Relaxed point defects in SrTi3O7 (P21/m)

Each is one defect in a periodic cell, named by the atoms that it adds and removes. Nearby atoms may have rearranged, and its site needn't be the most stable one. Unless it was free, the lattice is the bulk crystal's, which may come from another functional.

One interstitial H atom (HO42Sr6Ti18, charge +1), loosely relaxed in r2SCAN:
67
Lattice="-1.3933 3.8123 8.804 9.0104 3.8123 -0.1594 0 11.4369 0" pbc="T T T"
Ti 7.702 6.717 -0.077
Ti 7.712 10.483 -0.02
Ti 7.694 14.246 -0.048
O 8.196 4.765 0.211
O 8.224 8.582 0.23
O 8.223 12.377 0.215
O 6.127 6.7 0.785
O 6.122 10.495 0.801
O 6.099 14.269 0.788
O 1.578 4.755 1.699
O 1.57 8.586 1.7
O 1.53 12.412 1.699
O 8.491 6.672 2.047
O 8.479 10.49 2.038
O 8.443 14.29 1.99
Ti -0.35 12.424 2.297
Ti -0.294 4.783 2.521
Ti -0.298 8.584 2.53
O 6.781 4.773 2.703
Ti 6.284 6.684 2.657
Ti 6.294 10.487 2.674
Ti 6.304 14.297 2.651
O 6.783 8.58 2.774
O 6.78 12.401 2.803
Sr 2.328 2.877 3.382
Sr 2.301 6.685 3.39
Sr 2.308 10.482 3.371
O 4.721 6.675 3.472
O 4.727 10.49 3.484
O 4.761 14.3 3.524
O 0.523 4.769 4.074
O 0.522 8.619 4.08
O 0.339 12.173 4.087
H -0.425 11.575 4.366
O 7.132 6.642 4.567
O 7.138 10.477 4.569
O 7.259 14.405 4.566
O 2.869 12.396 5.096
O 2.931 4.752 5.152
O 2.93 8.58 5.17
Sr 5.321 12.382 5.237
Sr 5.354 8.575 5.261
Sr 5.357 16.2 5.254
O 0.873 14.272 5.821
O 0.88 6.663 5.86
Ti 1.362 4.755 5.956
Ti 1.37 8.581 5.996
O 0.891 10.477 5.959
Ti 1.365 12.381 6.04
Ti 7.955 6.662 6.118
Ti 7.966 10.479 6.113
Ti 7.947 14.27 6.21
O -0.816 4.755 6.617
O -0.82 8.566 6.614
O -0.781 12.387 6.638
O 6.078 6.654 6.94
O 6.056 10.499 6.93
O 6.09 14.279 6.947
O 1.539 4.743 7.838
O 1.536 8.535 7.866
O 1.564 12.419 7.882
O -0.589 6.658 8.41
O -0.561 10.48 8.436
O -0.575 14.299 8.422
Ti -0.053 4.756 8.636
Ti -0.056 8.558 8.688
Ti -0.057 12.396 8.691

One interstitial H atom (HO42Sr6Ti18, atomic moments summing to 0.9 μB), loosely relaxed in r2SCAN:
67
Lattice="-1.3933 3.8123 8.804 9.0104 3.8123 -0.1594 0 11.4369 0" pbc="T T T"
Ti 7.688 6.724 -0.055
Ti 7.699 10.489 -0.015
Ti 7.689 14.249 -0.04
O 8.183 4.766 0.202
O 8.205 8.591 0.224
O 8.216 12.382 0.222
O 6.101 6.697 0.787
O 6.101 10.505 0.802
O 6.093 14.274 0.791
O 1.568 4.762 1.698
O 1.568 8.582 1.705
O 1.532 12.409 1.697
O 8.448 6.687 2.028
O 8.444 10.493 2.049
O 8.431 14.289 2.006
Ti 8.637 16.223 2.123
Ti -0.321 4.778 2.528
Ti -0.328 8.582 2.542
O 6.754 4.775 2.742
Ti 6.274 6.686 2.662
Ti 6.27 10.489 2.677
Ti 6.283 14.302 2.663
O 6.735 8.584 2.796
O 6.74 12.406 2.831
Sr 2.27 2.867 3.407
Sr 2.272 6.681 3.403
Sr 2.257 10.483 3.406
O 4.702 6.674 3.478
O 4.691 10.494 3.479
O 4.718 14.307 3.501
O 0.52 4.76 4.082
O 0.522 8.607 4.088
O 0.377 12.272 4.087
H -0.463 11.888 4.445
O 7.126 6.644 4.574
O 7.109 10.478 4.578
O 7.188 14.398 4.584
O 2.888 12.397 5.128
O 2.93 4.759 5.163
O 2.932 8.581 5.186
Sr 5.358 8.577 5.246
Sr 5.338 12.394 5.226
Sr 5.349 16.206 5.248
O 0.886 6.669 5.863
O 0.897 10.488 5.926
O 0.891 14.279 5.851
Ti 1.355 4.765 5.963
Ti 1.359 8.58 5.997
Ti 7.954 6.669 6.13
Ti 7.953 10.486 6.123
Ti 1.378 12.387 6.067
Ti 7.944 14.276 6.196
O -0.808 4.761 6.62
O -0.821 8.574 6.609
O -0.769 12.392 6.622
O 6.067 6.655 6.948
O 6.047 10.503 6.943
O 6.068 14.297 6.961
O 1.541 4.758 7.849
O 1.526 8.555 7.869
O 1.563 12.409 7.906
O -0.595 6.668 8.416
O -0.575 10.486 8.439
O -0.582 14.3 8.427
Ti -0.056 4.766 8.641
Ti -0.071 8.568 8.692
Ti -0.071 12.397 8.706
